Relaxed point defects in CuZn14Al9V8N32 (P1)

Each is one defect in a periodic cell, named by the atoms that it adds and removes. Nearby atoms may have rearranged, and its site needn't be the most stable one. Unless it was free, the lattice is the bulk crystal's, which may come from another functional.

Li in place of one Zn atom (Al9CuLiN32V8Zn13, charge -1), loosely relaxed in HSE06:
64
Lattice="5.4515 5.1084 -6.3522 -5.4647 5.1117 -6.3598 -5.4546 5.1644 6.3519" pbc="T T T"
N -1.961 9.69 -10.418
Zn -0.929 10.225 -8.757
Al 0.934 7.665 -8.715
N -0.861 7.136 -8.589
N -3.472 7.156 -7.283
N 1.918 7.142 -7.226
N -3.528 12.287 -7.246
V -1.813 7.676 -7.135
N -1.739 9.462 -7.059
Zn -3.65 10.221 -7.128
N -1.066 7.012 -5.561
Li -4.559 7.64 -5.56
Zn 0.91 7.671 -5.56
Zn -4.541 12.853 -5.555
Al -0.945 5.114 -5.514
Al 4.513 5.128 -5.541
Al -0.947 10.216 -5.545
N -4.606 4.628 -5.434
N 0.839 4.582 -5.426
N -4.598 9.744 -5.4
N -1.998 4.558 -4.084
N -1.942 9.575 -4.072
N -7.406 9.742 -4.063
V -3.65 5.143 -3.952
Zn -7.303 7.69 -3.981
Al -1.874 7.656 -3.96
V -3.689 10.234 -3.979
Zn -7.309 12.817 -3.971
V 1.766 5.121 -3.947
N 1.717 6.919 -3.861
N -3.747 12.032 -3.871
N -3.608 6.951 -3.836
N -4.462 4.434 -2.503
N 1.028 4.424 -2.503
N -4.465 9.564 -2.508
Al 0.92 2.558 -2.366
Cu -0.905 5.186 -2.385
N -0.918 7.273 -2.362
Al -4.518 7.686 -2.383
Al 0.918 7.692 -2.375
Zn -0.919 10.246 -2.393
Zn -6.383 10.265 -2.39
N -0.85 1.99 -2.255
N -6.314 7.167 -2.252
N -3.515 7.182 -0.875
V -1.78 2.572 -0.769
Zn -3.575 5.121 -0.803
V -7.252 7.701 -0.789
V -1.793 7.703 -0.807
Zn -9.07 10.291 -0.775
Zn -3.619 10.277 -0.776
N -1.712 4.337 -0.674
N -7.166 9.492 -0.684
N -1.73 9.489 -0.687
N -0.988 7.015 0.647
N -1.041 1.878 0.673
N -6.488 6.987 0.678
Al -0.922 5.128 0.799
Zn -4.566 7.711 0.787
N -4.596 4.616 0.922
V -3.667 5.155 2.385
Zn -7.297 7.704 2.427
N -3.746 6.941 2.471
N -4.434 4.465 3.853

Li in place of one Zn atom (Al9CuLiN32V8Zn13, atomic moments summing to 0.9 μB), loosely relaxed in HSE06:
64
Lattice="5.4515 5.1084 -6.3522 -5.4647 5.1117 -6.3598 -5.4546 5.1644 6.3519" pbc="T T T"
N -1.976 9.686 -10.421
Zn -0.933 10.233 -8.752
Al 0.932 7.663 -8.721
N -0.863 7.136 -8.597
N -3.474 7.165 -7.282
N 1.92 7.136 -7.229
N -3.528 12.289 -7.249
V -1.81 7.677 -7.141
N -1.737 9.464 -7.062
Zn -3.631 10.224 -7.102
N -1.061 7.01 -5.571
Li -4.553 7.621 -5.564
Zn 0.904 7.673 -5.568
Zn -4.535 12.846 -5.559
Al -0.95 5.117 -5.522
Al 4.514 5.117 -5.544
Al -0.946 10.216 -5.546
N -4.603 4.626 -5.431
N 0.842 4.59 -5.413
N -4.599 9.743 -5.389
N -1.94 9.569 -4.069
N -7.411 9.737 -4.068
N -1.984 4.582 -4.048
V -3.669 5.148 -3.954
V 1.773 5.131 -3.95
Zn -7.286 7.69 -3.983
Al -1.871 7.656 -3.981
V -3.688 10.235 -3.971
Zn -7.315 12.804 -3.966
N 1.731 6.91 -3.877
N -3.748 12.035 -3.876
N -3.61 6.948 -3.834
N -4.463 4.44 -2.505
N 0.961 4.471 -2.466
N -4.465 9.563 -2.502
Al 0.915 2.569 -2.354
Cu -0.912 5.162 -2.373
N -0.891 7.185 -2.398
Al -4.521 7.687 -2.379
Al 0.936 7.693 -2.387
Zn -0.917 10.246 -2.41
Zn -6.384 10.263 -2.39
N -0.859 1.993 -2.257
N -6.316 7.168 -2.253
N -3.499 7.175 -0.876
V -1.785 2.547 -0.776
Zn -3.59 5.111 -0.788
V -7.253 7.702 -0.788
V -1.786 7.692 -0.802
Zn -9.069 10.296 -0.782
Zn -3.622 10.27 -0.78
N -1.698 4.337 -0.706
N -7.171 9.494 -0.681
N -1.722 9.465 -0.697
N -0.993 7.003 0.636
N -1.043 1.866 0.661
N -6.484 6.989 0.678
Al -0.922 5.111 0.802
Zn -4.567 7.71 0.79
N -4.593 4.616 0.925
V -3.667 5.162 2.387
Zn -7.307 7.698 2.413
N -3.753 6.955 2.48
N -4.44 4.463 3.849

Li in place of one Zn atom (Al9CuLiN32V8Zn13, charge +1), loosely relaxed in HSE06:
64
Lattice="5.4515 5.1084 -6.3522 -5.4647 5.1117 -6.3598 -5.4546 5.1644 6.3519" pbc="T T T"
Zn -0.943 10.236 -8.752
Al 0.981 7.695 -8.689
N -0.8 7.124 -8.564
N -3.439 7.254 -7.332
N -3.52 12.254 -7.269
N 2.031 7.135 -7.203
Zn -3.615 10.142 -7.198
V -1.77 7.709 -7.144
N -1.706 9.491 -7.056
Al -1.001 5.147 -5.55
N -1.053 7.04 -5.557
Zn 0.93 7.669 -5.557
Zn -4.507 12.266 -5.586
Al 4.241 4.86 -5.531
N -4.986 5.558 -5.53
Li -4.373 7.721 -5.544
Al -0.932 10.246 -5.542
N 0.784 4.582 -5.439
N -4.574 9.827 -5.409
N -2.168 4.619 -4.191
N -1.937 9.595 -4.068
N -7.406 9.662 -4.071
N 3.412 4.466 -3.98
V 1.7 5.1 -3.95
V -3.757 5.327 -3.968
Zn -7.223 7.613 -3.954
N 1.77 6.905 -3.885
Al -1.802 7.691 -3.945
V -3.672 10.234 -3.937
Zn -7.317 12.712 -3.897
N -3.692 12.042 -3.815
N -3.543 7.047 -3.711
N -4.475 4.477 -2.554
N 0.922 4.443 -2.52
N -4.488 9.579 -2.493
Al 0.927 2.58 -2.402
Cu -1.009 5.154 -2.431
N -0.895 7.229 -2.355
Al 0.942 7.674 -2.393
Zn -0.925 10.223 -2.395
Zn -6.416 10.253 -2.386
N -0.855 1.987 -2.263
Al -4.53 7.721 -2.29
N -6.307 7.168 -2.217
Zn -3.55 5.069 -0.806
N -3.51 7.123 -0.838
V -1.798 7.624 -0.817
V -7.269 7.721 -0.773
N -1.824 9.415 -0.761
Zn -3.687 10.286 -0.782
Zn -9.131 10.409 -0.832
V -1.65 2.448 -0.739
N -1.651 4.201 -0.66
N -7.268 9.523 -0.691
N -0.652 1.57 0.722
N -6.498 7.021 0.696
N -1.005 6.989 0.684
Al -0.938 5.077 0.815
Zn -4.566 7.702 0.804
N -4.585 4.603 0.911
V -3.672 5.115 2.384
Zn -7.311 7.782 2.403
N -3.757 6.897 2.473
N -4.459 4.449 3.86
